Relaxed structures from a DFT study of the reaction O-SiH(NMe2)2* → O-SiH(NMeCH2)* + HNMe2 (hydrogen transfer between ligands; following O-H* + SiH(NMe2)3 → O-SiH(NMe2)2* + HNMe2; the grafted Si is bonded to one O of the surface) on α-cristobalite SiO2(101) with 4.9 single silanols per nm²

They can include metastable forms and reference structures, such as a clean host or a free molecule. Learned potentials proposed many of the starting structures, and made any amorphous part.

A slab (C2H21NO64Si33), relaxed in r2SCAN+rVV10 with the first 40 atoms held:
121
Lattice="12.8567 0 0 -2.0524 12.6918 0 0 0 25" pbc="T T F"
H 7.08 2.814 6
H 3.353 5.987 6
H -0.375 9.16 6
H 8.755 12.333 6
H 1.73 0.184 6.474
H 10.859 3.357 6.474
H 7.132 6.53 6.474
H 3.405 9.703 6.474
O 5.86 1.102 7.332
O 2.133 4.275 7.332
O 11.262 7.448 7.332
O 7.535 10.621 7.332
Si 6.589 2.542 7.355
Si 2.862 5.715 7.355
Si -0.866 8.888 7.355
Si 8.264 12.061 7.355
Si 2.254 0.295 7.843
O 9.267 0.518 7.774
Si 11.383 3.467 7.843
O 5.539 3.691 7.774
Si 7.656 6.64 7.843
O 1.812 6.864 7.774
Si 3.929 9.813 7.843
O 10.941 10.037 7.774
O 0 2.816 7.898
O 9.129 5.989 7.898
O 5.402 9.162 7.898
O 1.675 12.335 7.898
Si 5.232 0.017 8.345
O 2.383 1.84 8.29
Si 1.505 3.19 8.345
O 11.512 5.013 8.29
Si 10.634 6.363 8.345
O 7.785 8.186 8.29
Si 6.907 9.536 8.345
O 4.058 11.358 8.29
O 7.806 2.577 8.414
O 4.078 5.75 8.414
O 0.351 8.923 8.414
O 9.481 12.096 8.414
Si 9.108 1.722 8.847
O 10.408 2.678 8.862
Si 5.377 4.89 8.855
O 6.679 5.847 8.864
Si 1.65 8.066 8.856
O 2.955 9.018 8.864
Si 10.776 11.237 8.851
O -0.775 12.189 8.864
O 5.28 0.635 9.833
O 1.535 3.827 9.826
O 10.666 7.008 9.821
O 6.906 10.165 9.832
O 8.935 1.151 10.346
O 10.53 10.67 10.342
O 5.185 4.31 10.352
O 1.454 7.512 10.363
O 0.097 2.143 11.234
O 9.174 5.355 11.209
O 1.74 11.662 11.22
Si 4.595 0.373 11.267
Si 0.876 3.564 11.27
Si 9.982 6.758 11.254
O 5.468 8.518 11.288
Si 6.259 9.932 11.289
O 3.583 1.595 11.572
O -0.146 4.767 11.611
O 8.973 7.969 11.591
O 5.258 11.149 11.646
Si 9.415 1.389 11.872
Si 5.652 4.509 11.891
Si 1.911 7.714 11.905
Si 11.049 10.85 11.866
O -0.34 10.212 12.01
O 10.875 0.763 12.141
O 7.133 3.917 12.134
O 9.537 2.957 12.236
O 3.381 7.097 12.15
O 5.75 6.076 12.269
O 2.02 9.268 12.33
O -1.672 12.41 12.267
O 5.736 0.385 12.419
Si 12.429 1.11 12.376
O 2.035 3.57 12.4
Si 8.676 4.317 12.356
O 11.134 6.746 12.389
Si 4.929 7.459 12.399
O 7.434 9.952 12.399
Si 1.175 10.653 12.369
Si 3.353 2.691 12.742
Si -0.395 5.894 12.749
O 8.342 0.642 12.816
O 4.615 3.702 12.839
O 0.863 6.905 12.842
Si 8.746 9.078 12.752
O 10.021 10.068 12.844
Si 5.056 12.298 12.767
O -0.192 1.8 13.836
O 8.904 5.013 13.815
O 1.313 11.393 13.794
O 5.127 8.1 13.884
O 3.029 1.913 14.136
H 3.271 0.975 14.167
H 0.714 1.752 14.172
H 9.808 4.967 14.155
O -0.739 5.171 14.169
H 6.04 8.159 14.196
O 8.4 8.336 14.16
O 4.953 11.635 14.232
H -0.392 4.282 14.304
H 8.718 7.433 14.272
H 1.923 10.911 14.472
H 2.447 8.189 15.077
N 2.864 10.184 15.517
Si 4.48 10.761 15.492
C 2.288 8.899 15.888
H 5.576 9.941 16.021
H 1.213 9.004 16.058
H 2.494 12.119 16.503
C 3.119 11.235 16.6
H 2.744 8.491 16.796
H 3.127 10.833 17.614

A slab (C2H21NO64Si33), relaxed in r2SCAN+rVV10 with the first 40 atoms held:
121
Lattice="12.8567 0 0 -2.0524 12.6918 0 0 0 25" pbc="T T F"
H 7.08 2.814 6
H 3.353 5.987 6
H -0.375 9.16 6
H 8.755 12.333 6
H 1.73 0.184 6.474
H 10.859 3.357 6.474
H 7.132 6.53 6.474
H 3.405 9.703 6.474
O 5.86 1.102 7.332
O 2.133 4.275 7.332
O 11.262 7.448 7.332
O 7.535 10.621 7.332
Si 6.589 2.542 7.355
Si 2.862 5.715 7.355
Si -0.866 8.888 7.355
Si 8.264 12.061 7.355
Si 2.254 0.295 7.843
O 9.267 0.518 7.774
Si 11.383 3.467 7.843
O 5.539 3.691 7.774
Si 7.656 6.64 7.843
O 1.812 6.864 7.774
Si 3.929 9.813 7.843
O 10.941 10.037 7.774
O 0 2.816 7.898
O 9.129 5.989 7.898
O 5.402 9.162 7.898
O 1.675 12.335 7.898
Si 5.232 0.017 8.345
O 2.383 1.84 8.29
Si 1.505 3.19 8.345
O 11.512 5.013 8.29
Si 10.634 6.363 8.345
O 7.785 8.186 8.29
Si 6.907 9.536 8.345
O 4.058 11.358 8.29
O 7.806 2.577 8.414
O 4.078 5.75 8.414
O 0.351 8.923 8.414
O 9.481 12.096 8.414
Si 9.108 1.722 8.846
Si 10.775 11.237 8.849
O 10.408 2.678 8.863
Si 5.376 4.888 8.854
O 6.678 5.846 8.865
Si 1.651 8.069 8.862
O 2.957 9.018 8.862
O -0.775 12.188 8.866
O 5.288 0.639 9.83
O 1.534 3.826 9.826
O 10.666 7.005 9.823
O 6.903 10.163 9.834
O 8.933 1.15 10.346
O 5.181 4.284 10.341
O 10.515 10.668 10.337
O 1.464 7.553 10.386
O 0.086 2.145 11.232
O 9.17 5.351 11.208
O 1.775 11.627 11.191
Si 4.595 0.357 11.255
Si 0.874 3.561 11.269
Si 9.981 6.753 11.254
O 5.484 8.507 11.302
Si 6.265 9.925 11.295
O 3.562 1.563 11.557
O -0.139 4.77 11.614
O 8.973 7.965 11.593
O 5.26 11.139 11.657
Si 9.413 1.387 11.872
Si 5.644 4.481 11.881
Si 1.912 7.74 11.936
Si 11.046 10.848 11.854
O -0.34 10.212 11.974
O 10.871 0.758 12.146
O 7.131 3.9 12.127
O 9.537 2.954 12.239
O 5.732 6.048 12.243
O 3.383 7.128 12.18
O -1.675 12.408 12.255
O 5.73 0.382 12.414
Si 12.426 1.107 12.372
O 2.035 3.552 12.397
Si 8.67 4.311 12.352
O 11.132 6.74 12.391
Si 4.944 7.446 12.412
O 2 9.286 12.412
O 7.447 9.957 12.398
Si 1.159 10.675 12.366
Si 3.346 2.658 12.731
O 8.338 0.639 12.816
O 4.615 3.662 12.827
Si -0.393 5.895 12.752
O 0.86 6.91 12.85
Si 8.753 9.077 12.751
O 10.032 10.063 12.844
Si 5.051 12.297 12.763
O 1.199 11.525 13.732
O -0.189 1.79 13.835
O 8.893 5.008 13.813
O 5.185 8.043 13.901
H 3.168 0.898 14.067
O 3.032 1.86 14.117
H 0.722 1.752 14.159
H 9.798 4.965 14.151
O -0.74 5.167 14.17
H 6.104 8.142 14.183
O 8.41 8.337 14.162
O 4.928 11.641 14.234
H -0.39 4.279 14.302
H 8.718 7.43 14.267
H 1.803 11.316 14.549
H 2.888 9.099 15.057
Si 4.344 11.14 15.638
N 2.626 11.141 15.845
C 3.228 9.735 15.868
H 3.195 9.25 16.843
H 5.17 11.618 16.756
H 0.829 11.046 16.921
H 1.617 12.633 16.9
C 1.793 11.558 16.964
H 2.256 11.34 17.933

A slab (C2H21NO64Si33), relaxed in r2SCAN+rVV10 with the first 40 atoms held:
121
Lattice="12.8567 0 0 -2.0524 12.6918 0 0 0 25" pbc="T T F"
H 7.08 2.814 6
H 3.353 5.987 6
H -0.375 9.16 6
H 8.755 12.333 6
H 1.73 0.184 6.474
H 10.859 3.357 6.474
H 7.132 6.53 6.474
H 3.405 9.703 6.474
O 5.86 1.102 7.332
O 2.133 4.275 7.332
O 11.262 7.448 7.332
O 7.535 10.621 7.332
Si 6.589 2.542 7.355
Si 2.862 5.715 7.355
Si -0.866 8.888 7.355
Si 8.264 12.061 7.355
Si 2.254 0.295 7.843
O 9.267 0.518 7.774
Si 11.383 3.467 7.843
O 5.539 3.691 7.774
Si 7.656 6.64 7.843
O 1.812 6.864 7.774
Si 3.929 9.813 7.843
O 10.941 10.037 7.774
O 0 2.816 7.898
O 9.129 5.989 7.898
O 5.402 9.162 7.898
O 1.675 12.335 7.898
Si 5.232 0.017 8.345
O 2.383 1.84 8.29
Si 1.505 3.19 8.345
O 11.512 5.013 8.29
Si 10.634 6.363 8.345
O 7.785 8.186 8.29
Si 6.907 9.536 8.345
O 4.058 11.358 8.29
O 7.806 2.577 8.414
O 4.078 5.75 8.414
O 0.351 8.923 8.414
O 9.481 12.096 8.414
Si 9.108 1.721 8.847
Si 1.643 8.067 8.847
Si 10.779 11.238 8.849
O 10.409 2.677 8.863
Si 5.377 4.892 8.859
O 6.681 5.846 8.864
O 2.957 9.009 8.868
O -0.773 12.191 8.864
O 5.294 0.623 9.838
O 1.558 3.831 9.823
O 10.667 7.001 9.825
O 6.919 10.136 9.847
O 8.937 1.145 10.345
O 1.356 7.523 10.34
O 10.562 10.666 10.34
O 5.184 4.339 10.368
O 0.169 2.084 11.192
O 9.245 5.303 11.225
O 1.868 11.56 11.231
Si 4.659 0.307 11.283
Si 0.921 3.516 11.265
Si 10.029 6.719 11.275
O 5.558 8.433 11.316
Si 6.334 9.856 11.326
O 3.606 1.483 11.623
O -0.126 4.683 11.638
O 9.012 7.908 11.656
O 5.306 11.045 11.718
Si 1.915 7.63 11.848
Si 9.46 1.351 11.863
Si 5.671 4.478 11.91
O 3.39 6.98 11.875
Si -1.736 10.827 11.851
O -0.265 10.18 11.965
O 10.931 0.73 12.079
O 7.162 3.893 12.091
Si 12.482 1.072 12.342
O 9.56 2.91 12.265
O -1.597 12.384 12.271
O 5.819 0.34 12.416
O 2.087 3.51 12.386
Si 8.703 4.276 12.36
O 5.74 6.025 12.388
O 11.209 6.703 12.38
Si 4.878 7.387 12.352
O 2.076 9.158 12.375
O 7.518 9.884 12.421
Si 1.251 10.567 12.367
O 8.425 0.564 12.818
Si 3.389 2.62 12.755
O 4.663 3.614 12.837
Si -0.351 5.823 12.765
O 0.936 6.805 12.839
Si 8.849 9.043 12.807
O 10.108 10.055 12.837
Si 5.125 12.241 12.789
O -0.173 1.79 13.795
O 8.861 4.966 13.826
O 4.843 8.043 13.846
O 1.369 11.309 13.795
H 4.057 8.571 14.019
H 3.272 0.934 14.197
H 0.723 1.739 14.157
O 3.053 1.876 14.167
H 9.759 5.029 14.176
O -0.685 5.123 14.195
H -0.425 4.199 14.292
H 8.397 7.477 14.329
O 8.731 8.377 14.274
O 5.003 11.627 14.277
H 1.971 10.857 14.487
H 2.393 8.199 15.362
N 2.932 10.214 15.613
Si 4.54 10.867 15.606
C 2.362 8.975 16.129
H 5.629 10.096 16.214
H 1.314 9.135 16.393
H 2.471 12.226 16.382
C 3.111 11.374 16.598
H 2.892 8.605 17.012
H 3.077 11.072 17.644

A slab (C2H21NO64Si33), relaxed in r2SCAN+rVV10 with the first 40 atoms held:
121
Lattice="12.8567 0 0 -2.0524 12.6918 0 0 0 25" pbc="T T F"
H 7.08 2.814 6
H 3.353 5.987 6
H -0.375 9.16 6
H 8.755 12.333 6
H 1.73 0.184 6.474
H 10.859 3.357 6.474
H 7.132 6.53 6.474
H 3.405 9.703 6.474
O 5.86 1.102 7.332
O 2.133 4.275 7.332
O 11.262 7.448 7.332
O 7.535 10.621 7.332
Si 6.589 2.542 7.355
Si 2.862 5.715 7.355
Si -0.866 8.888 7.355
Si 8.264 12.061 7.355
Si 2.254 0.294 7.843
O 9.266 0.518 7.774
Si 11.383 3.467 7.843
O 5.539 3.691 7.774
Si 7.656 6.64 7.843
O 1.812 6.864 7.774
Si 3.929 9.813 7.843
O 10.942 10.037 7.774
O 0 2.816 7.898
O 9.129 5.989 7.898
O 5.402 9.162 7.898
O 1.675 12.335 7.898
Si 5.232 0.017 8.345
O 2.383 1.84 8.29
Si 1.505 3.19 8.345
O 11.512 5.013 8.29
Si 10.634 6.363 8.345
O 7.785 8.186 8.29
Si 6.907 9.536 8.345
O 4.058 11.358 8.29
O 7.806 2.577 8.414
O 4.078 5.75 8.414
O 0.351 8.923 8.414
O 9.48 12.096 8.414
Si 9.108 1.722 8.847
O 10.408 2.678 8.863
Si 5.377 4.891 8.855
O 6.679 5.847 8.864
Si 1.65 8.067 8.856
O 2.955 9.018 8.864
Si 10.775 11.237 8.851
O -0.775 12.189 8.865
O 5.282 0.635 9.833
O 1.534 3.827 9.826
O 10.664 7.009 9.821
O 6.907 10.166 9.832
O 8.935 1.15 10.346
O 10.53 10.67 10.342
O 5.185 4.311 10.353
O 1.453 7.516 10.364
O 0.093 2.148 11.235
O 9.171 5.359 11.211
O 1.739 11.664 11.219
Si 4.595 0.374 11.266
Si 0.875 3.567 11.27
Si 9.98 6.761 11.254
O 5.467 8.52 11.29
Si 6.258 9.934 11.288
O 3.584 1.598 11.57
O -0.145 4.771 11.612
O 8.973 7.973 11.592
O 5.257 11.152 11.642
Si 9.414 1.39 11.872
Si 5.65 4.511 11.893
Si 1.91 7.718 11.906
Si 11.048 10.852 11.865
O -0.341 10.214 12.011
O 10.874 0.765 12.146
O 7.132 3.92 12.139
O 9.535 2.959 12.233
O 3.38 7.1 12.151
O 5.747 6.078 12.271
O 2.019 9.271 12.333
O -1.672 12.413 12.263
O 5.734 0.385 12.421
Si 12.429 1.112 12.377
O 2.034 3.57 12.4
Si 8.676 4.319 12.357
O 11.133 6.749 12.389
Si 4.928 7.462 12.4
O 7.433 9.956 12.398
Si 1.173 10.656 12.37
Si 3.352 2.691 12.741
Si -0.396 5.898 12.749
O 8.34 0.644 12.815
O 4.613 3.703 12.839
O 0.861 6.91 12.843
Si 8.745 9.082 12.752
O 10.02 10.072 12.844
Si 5.055 12.299 12.765
O -0.188 1.798 13.838
O 8.907 5.011 13.817
O 1.309 11.4 13.793
O 5.124 8.102 13.886
O 3.029 1.91 14.133
H 3.267 0.971 14.16
H 0.719 1.75 14.17
H 9.813 4.968 14.153
O -0.741 5.177 14.169
H 6.038 8.163 14.197
O 8.397 8.342 14.161
O 4.955 11.631 14.228
H -0.386 4.292 14.311
H 8.723 7.443 14.28
H 1.916 10.923 14.477
H 2.388 8.219 15.092
N 2.856 10.203 15.529
Si 4.478 10.768 15.493
C 2.281 8.924 15.917
H 5.566 9.938 16.023
H 1.218 9.043 16.14
H 2.509 12.148 16.502
C 3.126 11.26 16.604
H 2.775 8.499 16.798
H 3.134 10.865 17.62

A slab (C2H21NO64Si33), relaxed in r2SCAN+rVV10 with the first 40 atoms held:
121
Lattice="12.8567 0 0 -2.0524 12.6918 0 0 0 25" pbc="T T F"
H 7.08 2.814 6
H 3.353 5.987 6
H -0.375 9.16 6
H 8.755 12.333 6
H 1.73 0.184 6.474
H 10.859 3.357 6.474
H 7.132 6.53 6.474
H 3.405 9.703 6.474
O 5.86 1.102 7.332
O 2.133 4.275 7.332
O 11.262 7.448 7.332
O 7.535 10.621 7.332
Si 6.589 2.542 7.355
Si 2.862 5.715 7.355
Si -0.866 8.888 7.355
Si 8.264 12.061 7.355
Si 2.254 0.295 7.843
O 9.267 0.518 7.774
Si 11.383 3.467 7.843
O 5.539 3.691 7.774
Si 7.656 6.64 7.843
O 1.812 6.864 7.774
Si 3.929 9.813 7.843
O 10.941 10.037 7.774
O 0 2.816 7.898
O 9.129 5.989 7.898
O 5.402 9.162 7.898
O 1.675 12.335 7.898
Si 5.232 0.017 8.345
O 2.383 1.84 8.29
Si 1.505 3.19 8.345
O 11.512 5.013 8.29
Si 10.634 6.363 8.345
O 7.785 8.186 8.29
Si 6.907 9.536 8.345
O 4.058 11.358 8.29
O 7.806 2.577 8.414
O 4.078 5.75 8.414
O 0.351 8.923 8.414
O 9.481 12.096 8.414
Si 9.108 1.722 8.847
O 10.408 2.679 8.862
Si 5.377 4.89 8.855
O 6.679 5.847 8.864
Si 1.65 8.067 8.856
O 2.955 9.018 8.864
Si 10.775 11.237 8.851
O -0.775 12.188 8.865
O 5.283 0.635 9.833
O 1.535 3.826 9.827
O 10.667 7.007 9.821
O 6.907 10.162 9.834
O 8.935 1.152 10.346
O 10.526 10.67 10.341
O 5.183 4.311 10.353
O 1.452 7.519 10.366
O 0.093 2.144 11.233
O 9.171 5.354 11.205
O 1.741 11.657 11.209
Si 4.594 0.369 11.264
Si 0.875 3.562 11.27
Si 9.98 6.756 11.252
O 5.468 8.514 11.292
Si 6.259 9.928 11.29
O 3.58 1.59 11.567
O -0.145 4.768 11.612
O 8.971 7.967 11.588
O 5.259 11.146 11.645
Si 9.412 1.391 11.874
Si 5.646 4.507 11.894
Si 1.906 7.719 11.909
Si 11.045 10.849 11.864
O -0.343 10.212 12.004
O 10.871 0.765 12.147
O 7.13 3.918 12.135
O 9.533 2.959 12.24
O 3.376 7.101 12.152
O 5.74 6.073 12.277
O 2.014 9.271 12.341
O -1.676 12.409 12.266
O 5.732 0.378 12.42
Si 12.427 1.11 12.377
O 2.033 3.564 12.4
Si 8.673 4.319 12.354
O 11.13 6.742 12.39
Si 4.924 7.459 12.403
O 7.433 9.947 12.401
Si 1.17 10.657 12.365
Si 3.351 2.682 12.74
Si -0.397 5.893 12.749
O 8.337 0.643 12.815
O 4.612 3.694 12.838
O 0.857 6.909 12.844
Si 8.746 9.073 12.751
O 10.019 10.066 12.843
Si 5.055 12.295 12.765
O -0.189 1.799 13.836
O 8.9 5.022 13.811
O 1.299 11.415 13.781
O 5.118 8.102 13.888
H 3.251 0.952 14.144
O 3.029 1.896 14.13
H 0.719 1.753 14.168
H 9.803 4.975 14.154
O -0.739 5.169 14.169
H 6.03 8.164 14.202
O 8.408 8.326 14.159
O 4.957 11.628 14.229
H -0.394 4.279 14.302
H 8.706 7.414 14.254
H 1.906 10.946 14.473
H 2.342 8.256 15.127
N 2.833 10.242 15.533
Si 4.463 10.786 15.501
C 2.238 8.977 15.939
H 5.535 9.947 16.047
H 1.174 9.115 16.15
H 2.506 12.207 16.47
C 3.109 11.311 16.594
H 2.718 8.561 16.831
H 3.1 10.933 17.616
